Relaxed structures from a DFT study of an O vacancy in amorphous In-Ga oxide (In:Ga = 1:2)

They can include metastable forms and reference structures, such as a clean host or a free molecule. Learned potentials proposed many of the starting structures, and made any amorphous part.

A periodic cell (Ga48In24O107, charge +2), relaxed in r2SCAN:
179
Lattice="12.9683 0 0 0 12.9683 0 0 0 12.9683" pbc="T T T"
O 10.983 10.117 0.002
O 6.885 4.853 0.118
O 6.488 12.488 0.076
In 8.525 6.089 0.387
O 3.443 11.251 0.612
In 10.714 3.355 0.671
O 12.271 4.929 0.728
In 3.849 5.888 0.741
O 9.464 12.25 0.684
Ga 4.75 12.512 0.672
Ga 4.393 2.5 0.796
Ga 1.229 11.709 0.774
Ga 8.002 0.303 0.927
Ga 7.38 3.305 0.932
O 5.286 9.063 0.919
Ga 1.015 4.181 1.082
O 10.254 7.305 1.081
O 1.067 9.889 1.056
O 12.375 12.249 1.115
Ga 12.618 1.137 1.221
Ga 7.198 9.438 1.216
O 1.621 0.38 1.491
Ga 11.855 6.507 1.622
Ga 10.915 11.118 1.621
O 6.027 2.359 1.722
O 8.845 4.067 1.74
O 7.697 7.591 1.771
O 10.906 1.728 1.883
O 3.18 7.524 1.949
O 0.487 2.736 2.092
O 2.191 5.137 2.12
O 8.936 9.88 2.096
O 3.279 2.531 2.239
O 5.042 5.168 2.328
O 4.565 0.032 2.493
O 0.189 7.327 2.539
Ga 4.399 8.742 2.515
Ga 9.358 8.158 2.565
O 6.54 10.743 2.583
O 7.894 0.496 2.783
Ga 2.807 0.83 2.774
Ga 0.466 9.325 2.775
O 11.631 9.686 2.788
O 10.849 5.674 3.018
Ga 1.879 6.84 3.158
O 10.419 11.893 3.35
In 8.329 11.456 3.44
Ga 6.015 6.13 3.534
Ga 5.152 11.502 3.508
In 3.539 4.136 3.625
O 1.113 10.996 3.631
In 10.376 0.993 3.724
In 6.1 1.401 3.692
In 9.272 4.449 3.708
O 5.522 7.903 3.748
O 3.962 10.152 3.703
Ga 0.322 2.686 3.955
O 1.684 8.525 4.005
O 12.525 1.036 4.136
O 7.741 5.823 4.142
O 10.003 7.975 4.311
O 2.525 0.473 4.547
O 9.951 2.817 4.615
O 2.438 5.746 4.632
Ga 11.2 6.551 4.584
O 12.407 4.078 4.703
O 4.499 2.497 4.758
Ga 2.297 10.062 4.809
In 10.978 10.102 4.752
O 5.889 12.53 4.82
O 5.025 5.33 4.942
O 1.886 3.15 4.989
In 0.638 12.503 5.01
O 7.21 2.475 5.121
O 8.928 10.43 5.128
O 12.823 6.559 5.331
O 9.484 0.385 5.615
Ga 0.856 4.925 5.636
O 10.032 5.559 5.726
In 5.241 8.616 5.662
Ga 8.395 6.48 5.788
Ga 3.031 1.759 5.858
In 5.773 3.717 6.028
O 3.305 9.146 6.111
O 12.371 9.211 6.057
Ga 3.572 6.003 6.235
O 11.875 11.766 6.231
In 10.97 3.551 6.328
O 7.466 8.052 6.278
O 1.566 11.11 6.316
Ga 8.271 1.58 6.355
Ga 7.927 9.858 6.49
O 6.134 10.284 6.545
Ga 0.348 7.708 6.683
Ga 10.848 0.206 6.843
In 5.487 12.242 6.919
O 11.864 1.734 6.974
O 3.848 4.323 7.048
O 7.429 5.498 7.032
O 1.799 6.322 6.969
O 4.832 7.115 7.06
O 4.279 0.979 7.183
O 1.692 1.184 7.228
O 9.154 2.864 7.34
O 0.053 4.106 7.269
Ga 12.957 10.551 7.369
O 7.302 0.367 7.48
Ga 2.871 9.716 7.793
Ga 0.396 2.326 8.033
O 6.099 3.155 7.994
O 1.164 8.957 8.034
O 8.747 10.568 7.971
O 3.704 11.378 8.025
O 12.367 6.896 8.169
In 6.674 7.179 8.171
O 9.4 7.768 8.247
Ga 2.407 12.735 8.322
In 7.946 4.1 8.515
O 9.999 12.961 8.469
Ga 4.63 4.605 8.679
In 1.093 5.382 8.714
O 11.761 9.775 8.719
Ga 8.21 12.232 8.713
Ga 9.972 9.448 8.782
O 0.835 11.742 8.829
Ga 10.636 6.6 8.896
In 5.055 1.584 9.083
O 9.855 4.963 9.118
O 3.89 8.945 9.191
O 6.315 11.594 9.188
O 6.059 5.615 9.378
O 1.343 3.41 9.467
O 3.159 5.494 9.532
Ga 12.902 8.373 9.537
O 12.565 1.514 9.6
Ga 5.309 10.07 9.564
O 6.65 8.694 9.658
O 3.238 0.568 9.826
Ga 10.922 0.74 9.882
O 4.593 3.363 10.107
O 1.13 6.996 10.256
O 9.818 2.104 10.534
O 7.651 3.62 10.546
O 11.425 7.278 10.481
In 3.296 7.356 10.483
O 6.338 1.032 10.62
Ga 10.19 3.986 10.647
O 9.502 9.602 10.559
Ga 0.155 11.48 10.554
O 8.36 12.468 10.645
O 12.077 4.201 10.686
O 11.437 12.213 10.831
O 0.276 9.646 10.946
Ga 7.98 1.855 11.026
Ga 0.099 2.602 11.024
In 2.801 3.836 11.04
Ga 7.843 8.783 11.074
Ga 6.484 12.161 11.13
In 5.893 4.771 11.309
O 5.08 10.758 11.294
Ga 2.582 0.594 11.558
In 12.826 5.881 11.667
O 8.688 7.29 11.672
O 1.746 2.197 11.836
In 9.742 11.334 11.82
O 1.385 12.157 11.844
O 4.616 6.462 11.858
In 10.623 8.297 12.141
O 2.792 8.7 12.054
O 9.842 4.667 12.3
O 1.638 4.941 12.422
O 7.626 9.969 12.442
Ga 0.977 8.888 12.498
O 12.165 2.131 12.61
Ga 4.128 9.836 12.634
O 4.038 0.974 12.72
O 4.247 3.95 12.708
O 8.151 1.899 12.91
O 12.677 7.574 12.858

A periodic cell (Ga48In24O107, charge +2), relaxed in HSE06:
179
Lattice="12.9683 0 0 0 12.9683 0 0 0 12.9683" pbc="T T T"
O 10.975 10.119 0.002
O 6.482 12.491 0.049
O 6.886 4.862 0.115
In 8.53 6.091 0.379
O 3.455 11.261 0.572
In 10.723 3.372 0.689
O 12.266 4.939 0.741
O 9.457 12.258 0.654
Ga 4.751 12.52 0.655
Ga 4.39 2.505 0.806
In 3.863 5.875 0.772
Ga 1.21 11.72 0.759
Ga 7.991 0.297 0.907
Ga 7.373 3.321 0.95
O 5.293 9.061 0.932
O 1.068 9.903 1.036
Ga 1.003 4.186 1.091
O 10.275 7.302 1.075
O 12.368 12.268 1.107
Ga 12.612 1.151 1.217
Ga 7.212 9.426 1.213
O 1.615 0.376 1.494
Ga 11.862 6.51 1.635
Ga 10.913 11.134 1.613
O 6.019 2.375 1.74
O 8.836 4.081 1.754
O 7.73 7.595 1.756
O 10.909 1.748 1.889
O 3.197 7.51 1.962
O 0.486 2.738 2.101
O 2.192 5.134 2.117
O 8.952 9.885 2.089
O 3.273 2.519 2.242
O 5.03 5.157 2.367
O 4.56 0.014 2.48
O 0.207 7.337 2.523
Ga 9.377 8.165 2.544
Ga 4.424 8.715 2.526
O 6.556 10.718 2.596
O 7.856 0.465 2.76
Ga 2.808 0.817 2.772
Ga 0.484 9.332 2.759
O 11.66 9.733 2.799
O 10.856 5.686 3.031
Ga 1.886 6.84 3.162
O 10.406 11.916 3.33
In 8.341 11.447 3.422
Ga 5.161 11.488 3.495
In 3.519 4.114 3.628
Ga 5.995 6.082 3.604
O 1.16 10.992 3.592
In 10.384 1.007 3.723
In 6.093 1.377 3.686
In 9.273 4.483 3.708
O 3.983 10.131 3.693
O 5.509 7.858 3.779
Ga 0.325 2.678 3.962
O 1.68 8.524 4.006
O 12.516 1.037 4.15
O 7.731 5.816 4.188
O 10.036 7.998 4.279
O 2.482 0.476 4.539
O 9.924 2.834 4.593
O 2.441 5.734 4.628
Ga 11.195 6.564 4.597
O 4.461 2.456 4.738
O 12.403 4.064 4.713
In 10.969 10.083 4.746
Ga 2.312 10.056 4.798
O 5.84 12.531 4.817
O 1.878 3.147 4.993
O 5.019 5.248 4.981
In 0.614 12.463 4.952
O 7.164 2.428 5.147
O 8.935 10.438 5.119
O 12.821 6.555 5.335
O 9.508 0.409 5.608
Ga 0.848 4.922 5.643
O 10.028 5.57 5.724
In 5.249 8.631 5.664
Ga 8.389 6.471 5.835
Ga 3.003 1.733 5.861
In 5.687 3.596 6.058
O 3.327 9.177 6.11
O 12.35 9.199 6.06
Ga 3.575 5.975 6.235
O 11.872 11.762 6.214
In 10.965 3.532 6.301
O 7.47 8.056 6.296
O 1.532 11.098 6.273
Ga 8.271 1.565 6.356
Ga 7.936 9.858 6.482
O 6.148 10.297 6.513
Ga 0.343 7.706 6.685
Ga 10.863 0.208 6.837
In 5.481 12.244 6.921
O 11.866 1.743 6.976
O 1.802 6.313 6.96
O 4.832 7.111 7.024
O 3.828 4.311 7.084
O 7.469 5.543 7.125
O 4.326 1.02 7.173
O 1.716 1.214 7.271
O 9.15 2.871 7.318
O 0.056 4.112 7.271
Ga 12.957 10.547 7.348
O 7.315 0.339 7.463
Ga 2.881 9.726 7.79
Ga 0.389 2.347 8.04
O 6.099 3.179 8.024
O 1.177 8.962 8.019
O 8.761 10.555 7.964
O 3.664 11.41 7.976
O 12.39 6.894 8.181
In 6.632 7.175 8.178
O 9.461 7.774 8.228
Ga 2.387 12.742 8.343
O 10 0.003 8.457
In 7.97 4.091 8.513
Ga 4.618 4.608 8.703
In 1.106 5.394 8.707
O 11.781 9.782 8.715
Ga 8.215 12.214 8.699
Ga 9.994 9.447 8.778
O 0.826 11.752 8.823
Ga 10.656 6.598 8.907
In 5.04 1.596 9.095
O 9.866 4.965 9.14
O 3.911 8.948 9.183
O 6.288 11.579 9.157
O 5.986 5.66 9.413
O 1.319 3.44 9.483
Ga 12.915 8.382 9.533
O 12.532 1.554 9.603
O 3.145 5.498 9.553
Ga 5.346 10.039 9.581
O 6.68 8.676 9.661
O 3.249 0.558 9.834
Ga 10.902 0.754 9.876
O 4.574 3.362 10.124
O 1.143 7.009 10.255
O 9.784 2.116 10.529
O 7.612 3.661 10.533
O 11.446 7.285 10.484
In 3.301 7.359 10.489
Ga 0.146 11.487 10.543
O 6.38 1.021 10.571
O 9.529 9.588 10.558
O 8.354 12.378 10.615
Ga 10.204 3.994 10.662
O 12.073 4.221 10.727
O 11.431 12.227 10.818
O 0.289 9.658 10.937
Ga 7.952 1.921 11.037
Ga 0.093 2.62 11.03
In 2.788 3.842 11.049
Ga 7.879 8.771 11.073
Ga 6.499 12.152 11.105
In 5.87 4.796 11.323
O 5.117 10.736 11.296
Ga 2.582 0.597 11.559
In 12.851 5.899 11.666
O 8.726 7.287 11.68
O 1.742 2.193 11.812
In 9.754 11.327 11.808
O 1.372 12.171 11.835
O 4.584 6.46 11.887
O 2.807 8.715 12.04
In 10.648 8.298 12.144
O 9.811 4.63 12.318
O 1.614 4.916 12.423
O 7.635 9.935 12.445
Ga 0.994 8.899 12.482
O 12.167 2.155 12.622
Ga 4.148 9.834 12.637
O 4.037 0.988 12.72
O 4.238 3.954 12.721
O 12.699 7.583 12.845
O 8.108 1.91 12.911

A periodic cell (Ga48In24O107, charge +2), relaxed in r2SCAN:
179
Lattice="12.9683 0 0 0 12.9683 0 0 0 12.9683" pbc="T T T"
O 10.949 10.16 0.003
O 6.894 4.776 0.084
O 6.423 12.483 0.094
In 8.565 5.964 0.341
O 3.397 11.29 0.631
Ga 4.682 12.586 0.644
In 10.81 3.344 0.668
O 9.298 12.068 0.734
Ga 4.401 2.532 0.829
Ga 7.422 3.226 0.849
O 12.29 4.969 0.764
In 3.869 5.881 0.779
Ga 1.343 11.714 0.751
Ga 7.955 0.297 0.92
O 5.318 9.19 0.881
Ga 7.037 9.988 0.987
Ga 1.046 4.246 1.102
O 10.186 7.313 1.103
O 1.079 9.908 1.081
O 12.461 12.22 1.128
O 1.659 0.344 1.639
Ga 11.03 11.128 1.604
O 11.008 1.601 1.719
O 6.061 2.306 1.678
O 8.925 3.858 1.692
Ga 11.819 6.564 1.656
Ga 12.772 0.926 1.869
O 3.256 7.547 1.979
O 8.526 9.565 2.043
O 0.495 2.779 2.054
O 2.233 5.173 2.143
O 7.793 6.693 2.225
O 3.309 2.589 2.29
O 5.099 5.152 2.331
O 4.574 0.1 2.472
Ga 4.481 8.762 2.514
O 6.507 11.069 2.464
O 0.2 7.34 2.557
Ga 9.146 7.929 2.619
O 7.997 0.559 2.787
Ga 2.884 0.889 2.844
Ga 0.489 9.354 2.798
O 11.646 9.71 2.775
O 10.81 5.707 3.04
Ga 1.903 6.868 3.161
O 10.395 11.89 3.267
Ga 6.248 6.159 3.379
In 8.354 11.381 3.369
In 10.138 1.036 3.55
Ga 5.104 11.596 3.529
In 9.182 4.506 3.628
In 6.149 1.458 3.709
In 3.627 4.195 3.682
O 5.678 7.946 3.687
O 4 10.179 3.675
O 1.088 11.015 3.735
O 12.687 1 3.84
Ga 0.403 2.744 3.951
O 1.72 8.552 3.991
O 9.992 7.999 4.29
O 10.093 2.893 4.396
O 7.598 5.466 4.537
O 2.649 0.414 4.581
O 12.49 4.142 4.638
Ga 11.163 6.574 4.617
O 2.404 5.762 4.653
In 11.007 10.079 4.743
O 4.588 2.536 4.822
Ga 2.325 10.078 4.825
O 5.882 12.592 4.826
O 5.005 5.42 4.926
O 1.954 3.104 4.986
O 7.292 2.513 5.088
O 8.942 10.413 5.084
In 0.715 12.587 5.125
O 12.791 6.603 5.358
O 9.463 0.414 5.505
In 5.279 8.518 5.632
Ga 0.851 4.996 5.664
Ga 3.129 1.745 5.85
O 10.077 5.561 5.802
In 5.936 3.883 6.046
Ga 8.406 6.336 6.007
O 3.352 9.132 6.083
O 12.364 9.214 6.088
In 10.997 3.525 6.197
Ga 3.562 5.985 6.231
O 11.923 11.764 6.164
O 7.481 7.957 6.326
Ga 8.235 1.548 6.358
Ga 7.957 9.772 6.446
O 6.176 10.244 6.413
O 1.653 11.109 6.4
O 11.965 1.652 6.617
Ga 10.838 0.196 6.716
Ga 0.296 7.692 6.754
In 5.546 12.174 6.913
O 3.918 4.308 7.048
O 1.756 6.237 7.025
O 1.676 1.064 7.085
O 4.802 7.103 7.081
O 4.204 0.808 7.24
O 9.248 2.82 7.235
O 12.961 4.059 7.215
O 7.451 5.428 7.294
O 7.346 0.263 7.432
Ga 0.006 10.554 7.383
Ga 0.4 2.256 7.828
Ga 2.868 9.621 7.778
O 6.28 2.94 7.892
O 8.781 10.482 7.924
O 1.141 8.937 8.037
O 3.823 11.226 8.148
O 12.323 6.887 8.229
In 6.596 7.146 8.259
O 9.392 7.686 8.329
Ga 2.495 12.687 8.266
O 10.034 12.888 8.352
In 8.075 3.882 8.612
Ga 4.414 4.679 8.735
O 11.757 9.791 8.733
Ga 8.253 12.153 8.678
In 0.902 5.305 8.783
Ga 9.983 9.377 8.787
O 0.866 11.752 8.827
Ga 10.619 6.51 9.006
In 5.082 1.59 9.06
O 3.826 8.847 9.207
O 6.405 11.496 9.203
O 12.406 1.603 9.335
O 1.433 3.23 9.3
O 9.882 4.862 9.261
O 5.781 5.686 9.447
Ga 5.143 10.133 9.501
O 2.946 5.453 9.622
Ga 12.861 8.406 9.591
O 6.559 8.724 9.639
O 3.21 0.576 9.796
Ga 10.819 0.794 9.787
O 4.499 3.34 10.043
O 9.573 2.133 10.173
O 12.363 4.538 10.312
O 1.084 7.108 10.339
In 3.231 7.33 10.539
O 11.358 7.347 10.538
Ga 0.154 11.533 10.541
O 6.26 0.901 10.629
O 7.409 3.536 10.562
O 9.483 9.636 10.559
O 8.418 12.522 10.593
Ga 0.098 2.701 10.689
Ga 10.462 3.828 10.726
O 11.453 12.336 10.806
Ga 7.884 1.778 10.959
Ga 7.782 8.886 10.989
O 0.223 9.716 10.983
In 2.732 3.777 11.063
Ga 6.534 12.015 11.136
O 4.921 10.807 11.245
In 5.814 4.744 11.313
Ga 2.519 0.65 11.497
In 12.83 5.963 11.729
O 1.527 2.185 11.805
O 11.569 2.603 11.807
In 9.799 11.418 11.775
O 1.396 12.177 11.842
O 4.581 6.471 11.905
O 8.508 7.505 11.906
O 2.74 8.707 12.102
In 10.535 8.324 12.198
O 7.452 10.286 12.166
O 9.957 4.745 12.261
O 1.648 4.968 12.441
Ga 0.921 8.922 12.513
Ga 4.043 9.88 12.601
O 3.924 1.04 12.732
O 4.206 3.933 12.692
O 8.172 1.816 12.83
O 12.607 7.636 12.922

A periodic cell (Ga48In24O107, charge +2), relaxed in HSE06:
179
Lattice="12.9683 0 0 0 12.9683 0 0 0 12.9683" pbc="T T T"
O 10.924 10.159 0.014
O 6.897 4.772 0.074
O 6.411 12.488 0.067
In 8.556 5.968 0.334
O 3.396 11.305 0.6
Ga 4.678 12.595 0.633
In 10.803 3.353 0.671
Ga 1.334 11.728 0.739
O 9.29 12.083 0.703
Ga 4.396 2.538 0.841
O 12.283 4.972 0.772
In 3.876 5.872 0.795
Ga 7.938 0.291 0.904
Ga 7.411 3.234 0.871
O 5.314 9.197 0.892
Ga 7.039 9.978 0.984
Ga 1.036 4.253 1.115
O 10.195 7.307 1.105
O 1.074 9.921 1.058
O 12.458 12.239 1.124
O 1.655 0.345 1.641
Ga 11.042 11.141 1.602
O 11.016 1.631 1.736
O 6.05 2.319 1.7
O 8.919 3.847 1.708
Ga 11.821 6.561 1.666
Ga 12.771 0.938 1.878
O 3.265 7.535 1.983
O 0.507 2.782 2.068
O 2.238 5.171 2.143
O 8.51 9.547 2.051
O 7.802 6.678 2.222
O 3.312 2.582 2.304
O 5.095 5.154 2.345
O 6.524 11.08 2.45
O 4.564 0.087 2.464
O 0.213 7.345 2.541
Ga 4.491 8.741 2.518
Ga 9.149 7.916 2.612
O 7.983 0.551 2.773
Ga 2.881 0.882 2.845
Ga 0.508 9.355 2.78
O 11.677 9.752 2.796
O 10.818 5.71 3.054
Ga 1.909 6.864 3.16
O 10.373 11.91 3.237
In 8.367 11.364 3.35
Ga 6.253 6.139 3.399
In 10.099 1.049 3.53
Ga 5.114 11.587 3.512
In 9.19 4.521 3.625
In 6.141 1.442 3.716
In 3.626 4.183 3.687
O 5.667 7.917 3.704
O 4.027 10.162 3.667
O 1.143 11.006 3.69
O 12.699 0.997 3.841
Ga 0.412 2.737 3.962
O 1.722 8.546 3.988
O 10.015 8.003 4.267
O 10.062 2.896 4.397
O 7.621 5.482 4.539
O 2.612 0.427 4.581
Ga 11.16 6.569 4.634
O 12.488 4.124 4.654
O 2.414 5.757 4.65
In 10.998 10.044 4.746
O 4.566 2.511 4.826
Ga 2.341 10.064 4.814
O 5.844 12.591 4.822
O 5.017 5.359 4.936
O 1.951 3.113 4.999
O 7.26 2.483 5.108
O 8.948 10.41 5.073
In 0.702 12.535 5.064
O 12.792 6.594 5.365
O 9.478 0.43 5.495
In 5.291 8.539 5.631
Ga 0.851 4.984 5.673
O 10.072 5.564 5.81
Ga 3.109 1.728 5.862
Ga 8.398 6.324 6.032
In 5.887 3.813 6.065
O 3.376 9.159 6.082
O 12.346 9.198 6.095
O 11.922 11.755 6.139
In 10.994 3.508 6.185
Ga 3.569 5.966 6.222
O 7.49 7.958 6.344
Ga 8.243 1.54 6.36
Ga 7.968 9.771 6.445
O 6.192 10.255 6.394
O 1.621 11.092 6.357
O 11.966 1.653 6.628
Ga 10.85 0.192 6.7
Ga 0.293 7.683 6.762
In 5.547 12.175 6.917
O 1.757 6.214 7.021
O 4.804 7.105 7.042
O 1.704 1.091 7.13
O 3.919 4.31 7.072
O 4.231 0.818 7.248
O 9.245 2.825 7.23
O 12.955 4.054 7.22
O 7.455 5.448 7.337
O 7.359 0.24 7.413
Ga 0.011 10.548 7.365
Ga 0.396 2.259 7.836
Ga 2.874 9.627 7.776
O 6.292 2.936 7.908
O 8.796 10.474 7.92
O 1.152 8.935 8.023
O 3.791 11.242 8.131
O 12.346 6.882 8.248
In 6.559 7.14 8.254
O 9.441 7.689 8.32
Ga 2.496 12.7 8.289
O 10.036 12.9 8.334
In 8.088 3.888 8.603
O 11.773 9.79 8.726
Ga 8.261 12.143 8.664
Ga 4.382 4.695 8.758
In 0.895 5.299 8.78
Ga 10 9.375 8.79
O 0.868 11.756 8.817
Ga 10.636 6.509 9.023
In 5.072 1.608 9.065
O 3.846 8.841 9.196
O 6.386 11.487 9.176
O 12.39 1.625 9.343
O 1.419 3.248 9.316
O 9.888 4.865 9.278
O 5.726 5.721 9.465
Ga 5.168 10.108 9.511
O 2.918 5.461 9.643
Ga 12.871 8.415 9.593
O 6.581 8.707 9.638
O 3.221 0.582 9.81
Ga 10.809 0.799 9.775
O 4.484 3.352 10.053
O 9.561 2.128 10.196
O 12.365 4.564 10.329
O 1.096 7.138 10.358
O 7.395 3.569 10.541
In 3.235 7.337 10.544
O 11.371 7.36 10.545
Ga 0.151 11.544 10.528
O 6.289 0.903 10.588
O 9.496 9.628 10.561
O 8.412 12.462 10.568
Ga 0.09 2.72 10.692
Ga 10.459 3.837 10.741
O 11.445 12.338 10.789
Ga 7.865 1.827 10.964
Ga 7.8 8.88 10.992
O 0.228 9.732 10.978
In 2.724 3.786 11.078
Ga 6.543 12.018 11.112
O 4.945 10.792 11.241
In 5.803 4.759 11.316
Ga 2.515 0.663 11.501
In 12.858 5.979 11.731
O 1.525 2.194 11.793
O 11.565 2.63 11.812
In 9.804 11.414 11.767
O 1.383 12.198 11.834
O 4.555 6.462 11.919
O 8.528 7.506 11.914
O 2.751 8.722 12.092
In 10.548 8.322 12.206
O 7.449 10.262 12.172
O 9.927 4.727 12.278
O 1.635 4.955 12.452
Ga 0.931 8.928 12.496
Ga 4.053 9.887 12.601
O 3.919 1.054 12.737
O 4.203 3.934 12.7
O 8.127 1.825 12.832
O 12.618 7.642 12.915

A periodic cell (Ga48In24O107), relaxed in r2SCAN:
179
Lattice="12.9683 0 0 0 12.9683 0 0 0 12.9683" pbc="T T T"
O 6.61 12.489 0.078
O 6.908 4.765 0.231
In 8.658 5.95 0.229
In 10.379 2.991 0.543
O 10.33 7.171 0.504
O 3.551 11.235 0.597
Ga 4.453 2.505 0.739
In 3.72 5.864 0.709
Ga 1.385 11.697 0.748
Ga 4.867 12.512 0.684
O 12.176 4.964 0.795
Ga 8.146 0.273 0.939
O 9.438 11.853 0.872
O 5.324 8.904 0.981
O 1.107 9.903 1.043
O 12.445 12.213 0.983
Ga 0.873 4.201 1.11
Ga 12.68 1.138 1.186
Ga 7.251 9.067 1.312
O 1.638 0.362 1.514
O 6.079 2.212 1.643
Ga 11.683 6.566 1.587
Ga 7.138 3.729 1.662
O 10.909 1.472 1.846
O 9.015 4.085 1.76
O 7.666 7.192 1.756
Ga 11.062 11.387 1.84
O 3.014 7.551 1.864
O 0.476 2.69 2.096
O 3.301 2.55 2.174
O 2.048 5.138 2.16
O 4.87 5.283 2.336
O 4.564 0.018 2.482
Ga 4.334 8.613 2.532
O 8.725 9.386 2.519
O 6.518 10.775 2.471
O 0.008 7.338 2.607
Ga 0.43 9.342 2.749
O 11.601 9.789 2.741
O 8.011 0.463 2.801
Ga 2.85 0.873 2.769
O 10.416 6.268 3.028
Ga 1.761 6.822 3.135
Ga 8.931 7.661 3.162
In 8.331 11.323 3.343
O 6.992 4.235 3.443
Ga 5.152 11.456 3.47
O 10.423 11.927 3.498
In 3.526 4.162 3.583
Ga 6.148 5.992 3.569
O 1.08 11.012 3.619
In 6.147 1.38 3.666
O 5.496 7.812 3.731
O 3.944 10.111 3.65
In 10.265 1.068 3.774
In 9.051 4.605 3.828
Ga 0.283 2.695 3.952
O 1.65 8.532 3.953
O 12.463 1.066 4.205
O 7.959 6.487 4.341
O 2.496 0.501 4.53
O 9.947 2.946 4.547
O 12.41 4.173 4.596
O 2.443 5.755 4.621
O 4.455 2.486 4.68
Ga 11.243 6.606 4.682
Ga 2.277 10.066 4.777
In 10.932 10.08 4.833
O 5.841 12.523 4.777
O 10.034 8.055 4.877
O 1.85 3.152 4.989
O 5.061 5.331 5.006
In 0.618 12.523 5.02
O 8.888 10.582 5.192
O 7.128 2.23 5.287
O 12.897 6.58 5.334
Ga 0.88 4.914 5.622
In 5.256 8.603 5.618
O 9.531 0.462 5.699
Ga 3.023 1.781 5.849
O 10.136 5.513 5.764
In 5.738 3.62 5.968
O 3.296 9.156 6.063
O 12.458 9.223 6.058
Ga 3.593 5.955 6.223
Ga 8.767 6.862 6.15
In 10.962 3.56 6.3
O 1.558 11.124 6.295
O 11.873 11.761 6.29
O 7.401 8.207 6.431
Ga 8.265 1.529 6.51
Ga 7.838 9.993 6.507
O 6.037 10.354 6.497
Ga 0.438 7.713 6.701
Ga 10.873 0.216 6.914
In 5.452 12.296 6.872
O 11.867 1.761 7.009
O 3.819 4.26 7.038
O 1.841 6.311 6.993
O 4.748 7.157 7.039
O 4.33 1.066 7.157
O 1.694 1.162 7.222
O 0.077 4.1 7.232
O 7.65 5.703 7.152
O 9.162 2.882 7.365
Ga 0.005 10.545 7.389
O 7.307 0.313 7.584
Ga 2.907 9.743 7.747
O 9.653 7.676 7.904
O 3.681 11.424 7.946
Ga 0.403 2.315 8.048
O 6.149 3.194 7.963
O 8.751 10.536 7.998
O 1.206 8.981 8.056
O 12.477 6.88 8.19
In 6.521 7.178 8.154
Ga 2.402 12.739 8.328
In 7.977 4.172 8.502
O 10.009 12.928 8.533
Ga 4.597 4.466 8.696
In 1.112 5.337 8.734
Ga 9.961 9.344 8.718
O 11.759 9.734 8.745
O 0.831 11.745 8.849
Ga 8.23 12.159 8.796
Ga 10.757 6.577 8.889
In 5.195 1.532 9.085
O 9.979 4.946 9.051
O 3.898 9.001 9.173
O 6.255 11.638 9.194
O 5.899 5.621 9.332
O 1.373 3.329 9.434
O 12.555 1.456 9.636
O 3.134 5.428 9.554
Ga 12.953 8.359 9.558
O 6.606 8.681 9.622
Ga 5.349 10.074 9.588
O 3.332 0.486 9.809
Ga 10.916 0.662 9.984
O 4.543 3.218 10.062
O 1.175 7.011 10.291
In 3.328 7.345 10.402
O 9.375 9.185 10.441
O 9.829 2.105 10.477
O 7.623 3.732 10.521
Ga 10.348 3.938 10.535
O 11.459 7.28 10.514
O 6.579 1.017 10.594
O 12.204 4.215 10.627
Ga 0.169 11.491 10.582
O 8.421 12.072 10.703
O 11.42 12.123 10.929
Ga 0.156 2.577 11.015
O 0.314 9.653 10.989
In 2.856 3.82 11.075
Ga 7.771 8.469 11.084
Ga 6.583 12.156 11.145
Ga 8.014 2.073 11.17
In 6.167 5.191 11.357
O 7.783 6.694 11.409
O 5.264 10.702 11.363
Ga 2.671 0.577 11.52
In 12.781 5.892 11.741
O 1.788 2.146 11.82
O 1.464 12.143 11.832
O 4.554 6.513 11.873
In 9.72 10.946 11.91
O 2.948 8.777 11.967
O 9.881 4.492 12.177
In 11.061 8.659 12.221
O 1.589 4.885 12.445
Ga 1.205 8.89 12.478
O 12.174 2.118 12.593
O 7.795 9.557 12.572
O 4.118 0.94 12.691
O 4.24 3.978 12.707
Ga 4.3 9.797 12.681
O 8.537 1.767 12.918
O 12.909 7.631 12.875
